Relaxed surfaces of Ti2SiN (P63/mmc)

Miller indices refer to the conventional cell with roughly a = 3.0 Å, c = 12.7 Å. A slab's termination, or an adsorbate's site, needn't be the most stable one. Unless it was free, the lattice is the bulk crystal's, which may come from another functional.

A (10-10) slab (8 N, 8 Si and 16 Ti atoms), relaxed in r2SCAN:
32
Lattice="2.9705 0 0 0 12.7992 0 0 0 25.8478" pbc="T T F"
Si 1.485 3.2 7.539
Ti 0 1.212 8.364
Ti 0 5.188 8.364
N 1.485 6.447 8.99
N 1.485 12.752 8.99
Ti 0 7.548 9.893
Ti 0 11.651 9.893
Si 0 3.2 9.996
Si 1.485 9.599 10.655
Ti 1.485 1.141 10.803
Ti 1.485 5.259 10.803
N 0 6.445 11.628
N 0 12.753 11.628
Si 1.485 3.2 12.44
Ti 1.485 7.611 12.523
Ti 1.485 11.588 12.523
Ti 0 1.211 13.325
Ti 0 5.189 13.325
Si 0 9.599 13.408
N 1.485 0.046 14.219
N 1.485 6.354 14.219
Ti 0 7.54 15.045
Ti 0 11.658 15.045
Si 0 3.2 15.192
Si 1.485 9.599 15.851
Ti 1.485 1.149 15.955
Ti 1.485 5.251 15.955
N 0 0.048 16.857
N 0 6.352 16.857
Ti 1.485 7.611 17.484
Ti 1.485 11.587 17.484
Si 0 9.599 18.309

A (20-21) slab (16 N, 16 Si and 32 Ti atoms), relaxed in r2SCAN with the first 28 atoms held:
64
Lattice="2.9705 0 0 1.4853 25.7273 0 0 0 26.6571" pbc="T T F"
Ti 1.485 17.493 11.19
Si 1.485 2.584 11.415
N 2.971 12.221 11.521
Si 1.485 21.858 11.628
Ti 1.485 6.948 11.853
Ti 2.971 0.495 12.067
N 2.971 18.588 12.161
Ti 1.485 10.954 12.256
Ti 2.971 4.501 12.469
Si 1.485 15.319 12.695
N 2.971 24.956 12.801
Si 2.971 8.865 12.908
Ti 1.485 19.683 13.133
Ti 2.971 13.23 13.347
N 1.485 5.596 13.441
Ti 1.485 23.689 13.536
Ti 2.971 17.236 13.749
Si 2.971 2.326 13.974
N 1.485 11.963 14.081
Si 2.971 21.6 14.188
Ti 2.971 6.691 14.413
Ti 1.485 0.237 14.626
N 1.485 18.331 14.721
Ti 2.971 10.697 14.816
Ti 1.485 4.244 15.029
Si 2.971 15.061 15.254
N 1.485 24.698 15.361
Si 1.485 8.608 15.468
Ti 2.971 5.003 7.523
Si 1.485 15.828 7.738
N 1.485 6.117 8.26
Ti 2.971 13.76 8.367
Si 2.971 2.767 8.618
Ti 2.971 17.73 8.766
N 1.485 12.455 8.885
Ti 2.971 7.124 9.282
N 1.485 18.909 9.54
Ti 1.485 0.758 9.645
Ti 2.971 11.28 9.681
Ti 1.485 4.702 9.939
Si 1.485 9.135 10.222
Si 2.971 15.572 10.162
N 1.485 25.18 10.152
Ti 2.971 19.899 10.57
Ti 1.485 13.474 10.814
N 2.971 5.846 10.879
Ti 2.971 24.004 10.974
Ti 2.971 19.414 15.658
Ti 1.485 12.93 15.903
N 2.971 5.312 16.027
Ti 2.971 23.445 16.062
Ti 1.485 17.017 16.312
Si 1.485 2.059 16.576
N 2.971 11.756 16.719
Si 1.485 21.344 16.699
Ti 1.485 6.439 16.837
Ti 1.485 10.448 17.244
Ti 1.485 25.646 17.186
N 2.971 18.014 17.332
Si 2.971 8.359 17.862
N 2.971 24.473 17.987
Ti 1.485 19.194 18.1
Ti 1.485 23.162 18.504
Si 2.971 21.093 19.13

A (10-11) slab (10 N, 10 Si and 20 Ti atoms), relaxed in r2SCAN with the first 16 atoms held:
40
Lattice="2.9705 0 0 1.4853 13.0552 0 0 0 28.175" pbc="T T F"
Ti 1.485 12.867 11.601
Ti 1.485 6.255 12.021
N 2.971 11.534 12.208
Ti 2.971 3.759 12.394
Ti 1.485 10.202 12.815
Si 2.971 8.059 13.259
N 1.485 4.753 13.469
Si 2.971 1.447 13.679
Ti 2.971 12.36 14.123
Ti 2.971 5.748 14.543
N 1.485 11.027 14.73
Ti 1.485 3.252 14.916
Ti 2.971 9.695 15.337
Si 1.485 7.552 15.781
N 2.971 4.246 15.991
Si 1.485 0.94 16.201
Ti 2.971 4.764 7.503
Si 2.971 2.436 8.357
N 1.485 5.792 8.36
Ti 1.485 0.35 9.209
Ti 2.971 6.688 9.471
N 1.485 12.063 9.581
Ti 1.485 4.218 9.893
Ti 2.971 10.808 10.267
Si 1.485 8.612 10.592
N 2.971 5.261 10.94
Si 1.485 1.967 11.164
Ti 1.485 11.856 16.606
Ti 1.485 5.238 17.02
N 2.971 10.551 17.244
Ti 2.971 2.773 17.563
Ti 1.485 9.221 17.811
Si 2.971 7.072 18.239
N 1.485 3.755 18.588
Si 2.971 0.418 18.753
Ti 2.971 11.304 19.149
Ti 2.971 4.832 19.468
N 1.485 10.059 19.828
Ti 2.971 8.707 20.215
Si 1.485 6.605 20.679

A (10-12) slab (10 N, 10 Si and 20 Ti atoms), relaxed in r2SCAN:
40
Lattice="2.9705 0 0 0 13.7946 0 0 0 26.7242" pbc="T T F"
Ti 0 4.068 7.407
Si 0 1.652 7.915
N 1.485 4.901 8.443
Ti 1.485 13.27 8.415
N 0 11.878 8.551
Si 0 8.281 8.987
Ti 1.485 10.527 9
Ti 0 5.688 9.631
Ti 1.485 3.151 9.73
Si 1.485 0.729 10.618
Ti 0 12.335 10.699
N 0 4 10.92
N 1.485 10.92 11.007
Si 1.485 7.329 11.223
Ti 0 9.518 11.374
Ti 0 2.285 12.139
Ti 1.485 4.784 12.148
Ti 1.485 11.402 13.044
Si 0 13.586 13.02
N 1.485 3.059 13.362
N 0 9.957 13.362
Si 0 6.327 13.704
Ti 1.485 8.511 13.681
Ti 1.485 1.335 14.576
Ti 0 3.833 14.585
Ti 0 10.395 15.35
Si 1.485 12.584 15.501
N 1.485 8.993 15.717
N 0 2.118 15.804
Ti 0 7.579 16.025
Si 1.485 5.389 16.106
Ti 1.485 2.968 16.994
Ti 0 0.43 17.093
Ti 1.485 9.386 17.724
Si 0 11.633 17.737
N 0 8.035 18.173
N 1.485 1.217 18.281
Ti 1.485 6.643 18.309
Si 0 4.466 18.809
Ti 0 2.051 19.317
